Relaxed structures: Ia-3 Sc2O3(110) on P42/nmc HfO2(100)

1 cell of Sc2O3(110) on 4 of HfO2(100), with [1-1-1] along [021]; the film is strained by +4.7% and +2.4% in the plane and −2.4% along its normal. The learned potential PET-MAD placed the film on the substrate, for up to three pairs of terminations. DFT then relaxed up to 6 Å on each side of the interface, with the rest of the substrate held and the rest of the film rigid, and the same atoms of each slab alone.

The interface (44 Hf, 160 O and 48 Sc atoms), relaxed in r2SCAN+rVV10:
252
Lattice="7.1284 5.1523 0 -7.1284 5.1523 0 0 0 51.84" pbc="T T F"
O -1.783 3.343 6.732
O 1.781 3.343 6.732
O -5.346 6.063 6.667
O -1.782 6.063 6.667
O 1.782 6.063 6.667
O 5.346 6.063 6.667
O -1.783 8.495 6.732
O 1.781 8.495 6.732
Hf -0.001 2.046 7.007
Hf -3.565 7.199 7.007
Hf -0.001 7.199 7.007
Hf 3.564 7.199 7.007
Hf -5.346 4.676 8.272
Hf -1.782 4.676 8.272
Hf 1.782 4.676 8.272
Hf 5.347 4.676 8.272
O 0.001 0.693 8.519
O -3.563 5.846 8.519
O 0.001 5.846 8.519
O 3.565 5.846 8.519
O -3.565 3.313 8.566
O -0.001 3.313 8.566
O 3.563 3.313 8.566
O -0.001 8.465 8.566
O -5.348 4.135 10.332
O -1.784 4.135 10.332
O 1.78 4.135 10.332
O 5.345 4.135 10.332
O -1.782 1.568 10.488
O 1.783 1.568 10.488
Hf 0.002 2.522 10.498
O -1.782 6.72 10.488
O 1.783 6.72 10.488
Hf -3.562 7.675 10.498
Hf 0.002 7.675 10.498
Hf 3.566 7.675 10.498
O 0 1.038 12.172
O -3.564 3.615 12.172
O 0 3.615 12.172
O 3.564 3.615 12.172
Hf -5.346 5.152 12.172
Hf -1.782 5.152 12.172
Hf 1.782 5.152 12.172
Hf 5.346 5.152 12.172
O -3.564 6.191 12.172
O 0 6.191 12.172
O 3.564 6.191 12.172
O 0 8.767 12.172
O -1.782 1.538 13.954
O 1.782 1.538 13.954
Hf -3.564 2.576 13.954
Hf 0 2.576 13.954
Hf 3.564 2.576 13.954
O -5.346 4.114 13.954
O -1.782 4.114 13.954
O 1.782 4.114 13.954
O 5.346 4.114 13.954
O -1.782 6.69 13.954
O 1.782 6.69 13.954
Hf 0 7.729 13.954
O 0 1.038 15.736
O -3.564 3.615 15.736
O 0 3.615 15.736
O 3.564 3.615 15.736
Hf -5.346 5.152 15.736
Hf -1.782 5.152 15.736
Hf 1.782 5.152 15.736
Hf 5.346 5.152 15.736
O -3.564 6.191 15.736
O 0 6.191 15.736
O 3.564 6.191 15.736
O 0 8.767 15.736
O -1.782 1.538 17.518
O 1.782 1.538 17.518
Hf -3.564 2.576 17.518
Hf 0 2.576 17.518
Hf 3.564 2.576 17.518
O -5.346 4.114 17.518
O -1.782 4.114 17.518
O 1.782 4.114 17.518
O 5.346 4.114 17.518
O -1.782 6.69 17.518
O 1.782 6.69 17.518
Hf 0 7.729 17.518
O 0 1.038 19.3
O -3.564 3.615 19.3
O 0 3.615 19.3
O 3.564 3.615 19.3
Hf -5.346 5.152 19.3
Hf -1.782 5.152 19.3
Hf 1.782 5.152 19.3
Hf 5.346 5.152 19.3
O -3.564 6.191 19.3
O 0 6.191 19.3
O 3.564 6.191 19.3
O 0 8.767 19.3
Hf -0.06 7.769 21.046
O 1.782 1.53 21.097
O -1.701 1.561 21.116
Hf 0.044 2.581 21.075
O -5.293 4.139 21.099
O -1.923 4.131 21.106
O 1.823 4.094 21.105
O 5.404 4.138 21.05
O -1.781 6.675 21.094
O 1.685 6.716 21.09
Hf -3.559 7.715 21.078
Hf 3.563 7.699 21.134
O 3.564 6.024 22.514
O -0.123 3.632 22.813
Hf 1.737 5.251 22.833
O 0.053 8.762 22.82
O 3.864 3.557 22.873
Hf -5.366 5.041 22.944
Hf -1.861 5.054 22.925
Hf 5.38 5.168 22.897
O -3.609 6.162 22.914
O -3.664 3.556 22.994
O 0.089 1.062 23.052
O -0.126 6.207 23.061
O 1.797 4.009 24.418
O -1.995 1.519 24.513
O 1.918 6.63 24.524
Hf 3.561 2.66 24.599
Hf -0.018 7.624 24.615
Hf -0.048 2.604 24.652
O -1.76 4.013 24.707
O -1.463 9.229 24.772
O 1.92 1.514 24.927
O -1.925 6.635 24.947
O 1.542 9.149 24.851
Hf -3.61 2.848 24.96
Sc 1.804 5.19 26.232
O 3.494 3.839 26.294
O 0.152 3.931 26.273
Sc 5.139 5.359 26.261
O -0.199 1.273 26.489
O -3.527 4.36 26.455
Sc -1.539 5.205 26.53
Sc -5.43 5.317 26.482
O 0.184 6.695 26.55
O 3.521 6.716 26.654
Sc 0.283 2.755 27.967
O 5.464 4.268 27.982
O 1.454 8.986 27.957
O -5.037 6.646 28.088
Sc 3.592 3.042 28.191
Sc -3.602 3.108 28.165
O -2.102 6.639 28.172
O -1.562 3.842 28.277
O 1.762 4.267 28.289
Sc -0.274 7.827 28.329
O 3.669 6.641 29.488
O -0.199 1.523 29.58
Sc -5.648 5.247 29.603
O 0.161 6.276 29.723
Sc -1.787 5.292 29.785
Sc 5.354 5.27 29.838
O -3.763 4.273 29.898
Sc 2.052 5.303 30.038
O 3.763 3.891 30.093
O -0.122 9.059 30.138
Sc -3.309 2.7 31.269
O -5.292 6.308 31.326
O -2.06 6.726 31.324
O -1.473 3.918 31.433
Sc -0.012 2.353 31.504
Sc -0.01 7.471 31.503
O 1.451 3.924 31.573
Sc 3.288 2.701 31.735
O 5.277 6.311 31.679
O 2.038 6.725 31.682
O -3.757 3.879 32.949
O 0.1 9.072 32.89
Sc -2.066 5.298 32.963
O 3.722 4.277 33.126
Sc -5.357 5.28 33.201
Sc 1.774 5.28 33.203
O -0.181 6.283 33.279
Sc 5.611 5.261 33.44
O 0.17 1.528 33.453
O -3.686 6.64 33.512
O 1.505 3.832 34.72
O -1.735 4.249 34.724
Sc 0.257 7.859 34.666
O 2.094 6.636 34.83
Sc -3.573 3.055 34.9
Sc 3.553 3.086 34.9
O 5.018 6.642 34.971
Sc -0.278 2.704 35.133
O -5.419 4.25 35.076
O -1.526 8.985 35.079
O -3.461 6.636 36.287
O -0.192 6.685 36.347
Sc 1.499 5.26 36.359
O 0.163 1.129 36.521
Sc -1.79 5.28 36.597
Sc 5.337 5.277 36.599
O 3.379 4.275 36.676
O -3.39 3.872 36.849
Sc -5.081 5.298 36.838
O -0.123 3.922 36.908
O -2.059 1.573 38.117
O 1.837 6.308 38.119
Sc -3.309 7.853 38.062
O -1.473 9.07 38.226
Sc -0.01 2.319 38.296
Sc -0.012 7.505 38.297
O 1.451 9.076 38.366
O 2.038 1.573 38.475
O -1.852 6.311 38.472
Sc 3.288 7.853 38.528
O 0.1 3.92 39.683
O 3.372 3.879 39.742
Sc 5.062 5.298 39.756
O -3.406 4.277 39.919
Sc -5.354 5.28 39.996
Sc 1.771 5.28 39.994
O -0.181 1.13 40.072
Sc -1.518 5.261 40.233
O 0.17 6.68 40.246
O 3.442 6.64 40.306
Sc 0.258 2.722 41.427
O 5.436 4.211 41.486
O 1.484 8.972 41.493
Sc 3.558 3.037 41.629
O -5.01 6.63 41.608
Sc -3.553 3.09 41.66
O -2.124 6.637 41.736
O -1.535 3.829 41.84
O 1.71 4.252 41.865
Sc -0.314 7.839 41.854
O -0.194 1.448 43.017
Sc -5.603 5.208 43.136
O 3.721 6.582 43.05
O 0.119 6.215 43.288
O -3.761 4.234 43.44
Sc 5.356 5.237 43.422
Sc -1.865 5.213 43.502
O 3.752 3.835 43.576
Sc 2.014 5.24 43.714
O -0.101 9.015 43.758
Sc -3.23 2.517 44.727
Sc -0.055 2.333 44.834
O -1.482 3.74 44.788
O -5.303 6.307 44.822
Sc 0.005 7.375 44.869
Sc 3.189 2.533 44.99
O 1.523 3.778 45.018
O -2.023 6.814 44.966
O 1.973 6.943 45.139
O 5.377 6.281 45.179

The strained slab of Ia-3 Sc2O3(110) alone (72 O and 48 Sc atoms), relaxed in r2SCAN+rVV10:
120
Lattice="7.1284 5.1523 0 -7.1284 5.1523 0 0 0 32" pbc="T T F"
O 0.152 3.988 6.496
O 3.471 3.973 6.577
O -0.161 0.946 6.775
O -3.413 4.66 6.752
Sc 4.966 5.348 6.777
Sc 1.743 5.184 6.925
Sc -5.331 5.291 6.93
Sc -1.421 5.182 7.082
O 0.207 6.561 7.114
O 3.514 6.629 7.067
Sc 0.214 2.627 8.045
O 1.515 8.991 8.219
Sc -3.567 3.111 8.311
O 5.413 4.229 8.344
O -5.052 6.636 8.341
Sc 3.592 3.048 8.429
O -1.522 3.805 8.583
O -2.095 6.642 8.562
O 1.72 4.18 8.662
Sc -0.267 7.77 8.652
O 3.682 6.64 9.813
O -0.194 1.508 9.868
Sc -5.653 5.236 9.943
O 0.167 6.251 10.083
O -3.746 4.268 10.184
Sc -1.81 5.272 10.151
Sc 5.342 5.281 10.178
O 3.753 3.881 10.409
Sc 2.061 5.292 10.387
O -0.071 9.057 10.449
Sc -3.306 2.698 11.585
O -5.288 6.306 11.642
O -2.056 6.724 11.639
O -1.47 3.916 11.748
Sc -0.009 2.351 11.819
Sc -0.006 7.469 11.819
O 1.455 3.921 11.889
O 5.28 6.309 11.995
O 2.042 6.723 11.998
Sc 3.291 2.699 12.051
O 0.104 9.07 13.206
O -3.753 3.877 13.264
Sc -2.063 5.296 13.278
O 3.726 4.275 13.442
Sc -5.354 5.278 13.517
Sc 1.777 5.278 13.518
O -0.177 6.281 13.595
O 0.174 1.526 13.768
Sc 5.614 5.259 13.756
O -3.683 6.638 13.828
O 1.509 3.83 15.036
O -1.731 4.247 15.039
Sc 0.26 7.857 14.981
O 2.097 6.633 15.145
Sc -3.57 3.053 15.216
Sc 3.557 3.084 15.215
O 5.022 6.639 15.286
Sc -0.275 2.702 15.449
O -5.416 4.248 15.392
O -1.523 8.983 15.394
O -3.458 6.634 16.603
Sc 1.503 5.258 16.674
O -0.189 6.683 16.662
O 0.166 1.126 16.837
Sc -1.787 5.277 16.913
Sc 5.34 5.275 16.915
O 3.382 4.273 16.992
O -3.387 3.87 17.164
O -0.12 3.92 17.224
Sc -5.077 5.296 17.153
O -2.056 1.571 18.432
O 1.84 6.306 18.435
Sc -3.306 7.851 18.378
O -1.47 9.068 18.541
Sc -0.006 2.317 18.612
Sc -0.009 7.503 18.613
O 1.455 9.074 18.682
O 2.042 1.571 18.791
O -1.848 6.309 18.788
Sc 3.291 7.851 18.844
O 0.104 3.918 19.999
O 3.375 3.877 20.057
Sc 5.065 5.296 20.072
O -3.403 4.275 20.235
Sc -5.351 5.278 20.311
Sc 1.775 5.278 20.31
O -0.177 1.128 20.388
Sc -1.514 5.259 20.549
O 3.445 6.638 20.621
O 0.174 6.678 20.561
Sc 0.261 2.72 21.743
O 5.439 4.209 21.801
O 1.487 8.97 21.809
Sc 3.562 3.035 21.944
O -5.006 6.627 21.924
Sc -3.549 3.088 21.976
O -2.121 6.635 22.052
O -1.532 3.827 22.155
O 1.713 4.25 22.18
Sc -0.311 7.837 22.17
O -0.191 1.446 23.333
O 3.724 6.579 23.366
Sc -5.599 5.206 23.451
O 0.122 6.213 23.603
Sc 5.359 5.235 23.738
O -3.758 4.232 23.756
Sc -1.861 5.211 23.818
O 3.756 3.833 23.892
Sc 2.017 5.238 24.029
O -0.097 9.013 24.073
Sc -3.227 2.514 25.043
Sc -0.052 2.331 25.149
O -1.479 3.738 25.104
O -5.299 6.305 25.137
Sc 0.008 7.373 25.184
Sc 3.192 2.531 25.306
O 1.526 3.776 25.333
O -2.02 6.812 25.282
O 5.381 6.279 25.494
O 1.977 6.941 25.454

The interface (44 Hf, 160 O and 48 Sc atoms), relaxed in r2SCAN+rVV10:
252
Lattice="7.1284 5.1523 0 -7.1284 5.1523 0 0 0 51.84" pbc="T T F"
O -5.346 6.063 6.606
O -1.782 6.063 6.606
O 1.782 6.063 6.606
O 5.346 6.063 6.606
O -1.783 3.343 6.672
O 1.781 3.343 6.672
O -1.783 8.495 6.672
O 1.781 8.495 6.672
Hf -0.001 2.046 6.946
Hf -3.565 7.199 6.946
Hf -0.001 7.199 6.946
Hf 3.564 7.199 6.946
Hf -5.346 4.676 8.211
Hf -1.782 4.676 8.211
Hf 1.782 4.676 8.211
Hf 5.347 4.676 8.211
O 0.001 0.693 8.458
O -3.565 3.313 8.505
O -0.001 3.313 8.505
O 3.563 3.313 8.505
O -3.563 5.846 8.458
O 0.001 5.846 8.458
O 3.565 5.846 8.458
O -0.001 8.465 8.505
O -5.348 4.135 10.271
O -1.784 4.135 10.271
O 1.78 4.135 10.271
O 5.345 4.135 10.271
O -1.782 1.568 10.428
O 1.783 1.568 10.428
Hf 0.002 2.522 10.438
O -1.782 6.72 10.428
O 1.783 6.72 10.428
Hf -3.562 7.675 10.438
Hf 0.002 7.675 10.438
Hf 3.566 7.675 10.438
O 0 1.038 12.111
O -3.564 3.615 12.111
O 0 3.615 12.111
O 3.564 3.615 12.111
Hf -5.346 5.152 12.111
Hf -1.782 5.152 12.111
Hf 1.782 5.152 12.111
Hf 5.346 5.152 12.111
O -3.564 6.191 12.111
O 0 6.191 12.111
O 3.564 6.191 12.111
O 0 8.767 12.111
O -1.782 1.538 13.893
O 1.782 1.538 13.893
Hf -3.564 2.576 13.893
Hf 0 2.576 13.893
Hf 3.564 2.576 13.893
O -5.346 4.114 13.893
O -1.782 4.114 13.893
O 1.782 4.114 13.893
O 5.346 4.114 13.893
O -1.782 6.69 13.893
O 1.782 6.69 13.893
Hf 0 7.729 13.893
O 0 1.038 15.675
O -3.564 3.615 15.675
O 0 3.615 15.675
O 3.564 3.615 15.675
Hf -5.346 5.152 15.675
Hf -1.782 5.152 15.675
Hf 1.782 5.152 15.675
Hf 5.346 5.152 15.675
O -3.564 6.191 15.675
O 0 6.191 15.675
O 3.564 6.191 15.675
O 0 8.767 15.675
O -1.782 1.538 17.457
O 1.782 1.538 17.457
Hf -3.564 2.576 17.457
Hf 0 2.576 17.457
Hf 3.564 2.576 17.457
O -5.346 4.114 17.457
O -1.782 4.114 17.457
O 1.782 4.114 17.457
O 5.346 4.114 17.457
O -1.782 6.69 17.457
O 1.782 6.69 17.457
Hf 0 7.729 17.457
O 0 1.038 19.239
O -3.564 3.615 19.239
O 0 3.615 19.239
O 3.564 3.615 19.239
Hf -5.346 5.152 19.239
Hf -1.782 5.152 19.239
Hf 1.782 5.152 19.239
Hf 5.346 5.152 19.239
O -3.564 6.191 19.239
O 0 6.191 19.239
O 3.564 6.191 19.239
O 0 8.767 19.239
O -1.795 6.747 20.913
O -1.794 1.547 21.021
Hf -3.582 2.598 20.99
Hf 0.004 2.554 20.965
O -5.302 4.138 21.01
O -1.825 4.135 21.034
O 1.762 4.108 21.009
O 1.796 6.687 21.007
Hf -3.563 7.718 21.035
O 1.785 1.522 21.096
O 5.374 4.109 21.075
Hf 0.01 7.704 21.056
O -0.066 6.11 22.643
O -0.053 3.582 22.74
O -0.031 0.965 22.829
O -3.583 3.627 22.817
Hf 1.686 5.103 22.836
Hf 5.271 5.147 22.813
O -3.449 6.186 22.825
O 3.518 6.201 22.816
O 3.443 3.628 22.867
Hf -5.285 5.103 22.877
Hf -1.762 5.052 22.904
O 0.281 8.682 22.896
O 1.822 1.501 24.371
Hf 0.017 2.424 24.413
O -1.841 1.424 24.529
O 5.428 4.025 24.474
O 1.73 6.597 24.457
Hf 3.497 7.618 24.488
O -1.662 6.673 24.644
Hf -3.475 7.672 24.608
O 1.459 4.027 24.71
O -1.784 4.005 24.764
Hf 0.044 7.882 24.784
O -5.155 3.998 24.865
Sc 1.943 5.218 26.234
Sc 5.345 5.365 26.25
O 0.035 1.525 26.29
O 3.723 3.821 26.328
O -3.678 6.216 26.276
Sc -1.745 5.455 26.37
O 3.505 6.658 26.449
Sc -5.533 5.229 26.518
O 0.202 6.355 26.511
O -0.216 9.082 26.504
O -1.662 3.868 27.711
O 1.522 3.977 27.842
Sc 3.31 2.5 27.869
O 2.006 8.707 27.965
Sc -0.032 2.513 28.115
Sc 0.04 7.717 28.082
O -1.914 6.693 28.18
Sc -3.283 2.548 28.273
O 5.496 6.254 28.292
O -5.433 6.344 28.359
Sc -1.511 5.122 29.525
O 3.63 3.586 29.579
O -0.245 9.147 29.577
Sc -5.323 4.723 29.73
O 0.353 6.341 29.69
Sc 1.777 4.777 29.767
O 3.234 6.34 29.808
O -3.269 3.973 29.915
O -0.089 3.581 29.952
Sc 5.081 5.119 29.971
O -5.224 6.331 31.123
O -1.953 6.29 31.182
Sc -0.263 7.709 31.196
O -1.603 1.536 31.359
Sc -3.554 7.691 31.434
Sc 3.578 7.692 31.436
O 1.623 8.694 31.512
Sc 0.286 2.52 31.673
O 1.974 3.939 31.686
O 5.245 3.899 31.746
Sc -5.068 5.118 32.899
O 3.309 6.243 32.953
O 0.069 6.66 32.957
O -3.231 3.894 33.063
Sc -1.77 5.467 33.133
Sc 5.357 5.497 33.133
O -0.307 3.901 33.204
O 0.278 1.091 33.312
O -3.615 6.662 33.309
Sc 1.526 5.115 33.366
O -1.658 9.047 34.521
Sc 3.303 7.671 34.592
O 1.611 9.097 34.58
Sc 0.012 2.536 34.832
O 1.966 3.54 34.754
Sc 0.013 7.691 34.831
O -1.946 1.534 34.909
O -1.587 6.284 35.082
O 1.68 6.333 35.141
Sc -3.277 7.709 35.071
O -0.256 3.985 36.35
Sc 5.623 5.112 36.296
O -3.488 3.567 36.353
O 0.331 1.177 36.459
Sc 1.794 4.73 36.529
Sc -5.337 4.764 36.53
O -3.873 6.335 36.599
O 3.842 3.984 36.708
O -0.048 8.722 36.705
Sc -2.037 5.112 36.762
O 1.904 6.331 37.916
Sc -0.263 2.557 37.989
O 5.176 6.29 37.975
O -1.603 6.688 38.152
Sc -3.551 7.692 38.229
Sc 3.575 7.691 38.227
O 1.623 3.542 38.305
O -5.155 3.939 38.479
O -1.883 3.899 38.539
Sc 0.286 7.672 38.466
Sc 2.061 5.118 39.692
O -3.82 6.243 39.746
O 0.069 1.508 39.75
O 3.897 3.894 39.856
Sc -1.771 5.497 39.926
Sc 5.359 5.467 39.926
O -0.307 9.053 39.997
O 0.278 6.244 40.105
O 3.513 6.662 40.102
Sc -5.603 5.115 40.16
O -1.709 3.911 41.293
O 1.597 3.934 41.334
Sc 3.287 2.52 41.353
Sc 0.005 2.538 41.563
Sc 0.034 7.694 41.59
O 1.971 8.701 41.556
O -1.948 6.713 41.664
Sc -3.251 2.587 41.793
O -1.584 1.159 41.878
O -5.459 6.329 41.932
O 3.638 3.639 43.074
Sc -1.514 5.204 43.094
O 0.32 6.328 43.178
O -0.252 9.165 43.158
Sc 1.761 4.771 43.31
O -0.071 3.589 43.399
Sc -5.342 4.712 43.435
O 3.278 6.335 43.406
O -3.294 3.983 43.524
Sc 5.141 5.191 43.701
O -1.976 6.399 44.644
O -5.284 6.338 44.689
Sc -0.353 7.789 44.664
Sc 3.609 2.627 44.803
Sc 3.553 7.684 44.813
O -1.614 1.716 44.981
Sc 0.384 2.468 44.962
O 1.636 8.321 44.999
O 1.88 3.849 45.154
O 5.205 3.824 45.24

The strained slab of Ia-3 Sc2O3(110) alone (72 O and 48 Sc atoms), relaxed in r2SCAN+rVV10:
120
Lattice="7.1284 5.1523 0 -7.1284 5.1523 0 0 0 32" pbc="T T F"
O -0.032 1.539 6.503
O -3.759 6.021 6.548
O 3.819 4.04 6.664
Sc 2.161 5.281 6.694
O 0.244 6.151 6.728
Sc 5.403 5.495 6.84
Sc -1.786 5.596 6.82
O 3.525 6.66 6.862
O -0.303 9.237 6.904
Sc -5.678 5.294 6.962
O -1.678 3.955 7.926
Sc 3.33 2.575 7.973
O 1.598 3.977 8.107
Sc 0.083 7.756 8.184
O 1.977 8.736 8.243
Sc -0.011 2.579 8.265
O -1.904 6.754 8.4
Sc -3.305 2.614 8.547
O 1.62 1.235 8.633
O -1.584 1.216 8.666
O 3.64 3.564 9.819
Sc -1.469 5.133 9.825
O -0.248 9.141 9.842
O 0.344 6.336 9.945
Sc -5.357 4.732 10.023
Sc 1.789 4.784 10.048
O 3.226 6.347 10.071
O -0.089 3.604 10.196
O -3.267 4.002 10.188
Sc 5.09 5.099 10.253
O -5.224 6.335 11.378
O -1.953 6.294 11.436
Sc -0.262 7.713 11.451
O -1.602 1.539 11.614
Sc -3.553 7.695 11.689
Sc 3.578 7.695 11.69
O 1.623 8.697 11.767
Sc 0.286 2.523 11.928
O 1.974 3.942 11.94
O 5.246 3.902 12
Sc -5.068 5.122 13.153
O 3.309 6.247 13.208
O 0.069 6.663 13.211
O -3.231 3.898 13.318
Sc -1.769 5.47 13.388
Sc 5.357 5.501 13.387
O -0.306 3.904 13.458
O 0.278 1.095 13.566
Sc 1.526 5.118 13.621
O -3.615 6.665 13.564
Sc 3.303 7.675 14.847
O -1.657 9.051 14.775
O 1.612 9.1 14.835
O 1.967 3.543 15.009
Sc 0.013 2.539 15.087
Sc 0.014 7.694 15.085
O -1.946 1.538 15.164
O -1.586 6.287 15.336
Sc -3.277 7.713 15.325
O 1.681 6.336 15.396
O -3.488 3.57 16.607
O -0.256 3.988 16.605
Sc 5.623 5.115 16.55
O 0.331 1.18 16.713
Sc 1.794 4.734 16.784
Sc -5.336 4.767 16.785
O -3.873 6.338 16.854
O 3.842 3.988 16.963
Sc -2.037 5.115 17.016
O -0.048 8.726 16.96
Sc -0.262 2.56 18.244
O 1.905 6.335 18.171
O 5.176 6.294 18.23
O -1.602 6.691 18.407
Sc -3.55 7.695 18.483
Sc 3.575 7.695 18.482
O 1.623 3.545 18.56
O -5.154 3.942 18.733
Sc 0.286 7.675 18.721
O -1.883 3.902 18.793
Sc 2.061 5.122 19.946
O 0.069 1.511 20.005
O -3.819 6.247 20.001
O 3.898 3.898 20.111
Sc -1.771 5.501 20.181
Sc 5.359 5.47 20.181
O -0.306 9.056 20.251
Sc -5.603 5.118 20.414
O 0.278 6.247 20.36
O 3.513 6.665 20.357
O -1.709 3.915 21.547
Sc 3.287 2.524 21.608
O 1.597 3.937 21.589
Sc 0.006 2.541 21.818
Sc 0.035 7.698 21.844
O 1.972 8.704 21.811
O -1.947 6.716 21.918
Sc -3.251 2.59 22.047
O -1.583 1.163 22.132
O -5.459 6.332 22.186
O 3.639 3.642 23.328
Sc -1.513 5.207 23.349
O 0.32 6.331 23.433
O -0.252 9.169 23.413
Sc 1.761 4.775 23.565
O -0.07 3.592 23.654
Sc -5.342 4.716 23.689
O 3.278 6.339 23.66
O -3.293 3.987 23.778
Sc 5.142 5.194 23.956
O -5.284 6.342 24.943
O -1.975 6.403 24.899
Sc -0.352 7.792 24.918
Sc 3.609 2.63 25.057
Sc 3.554 7.687 25.067
O -1.613 1.72 25.235
Sc 0.385 2.472 25.216
O 1.637 8.325 25.254
O 1.88 3.852 25.409
O 5.205 3.827 25.495
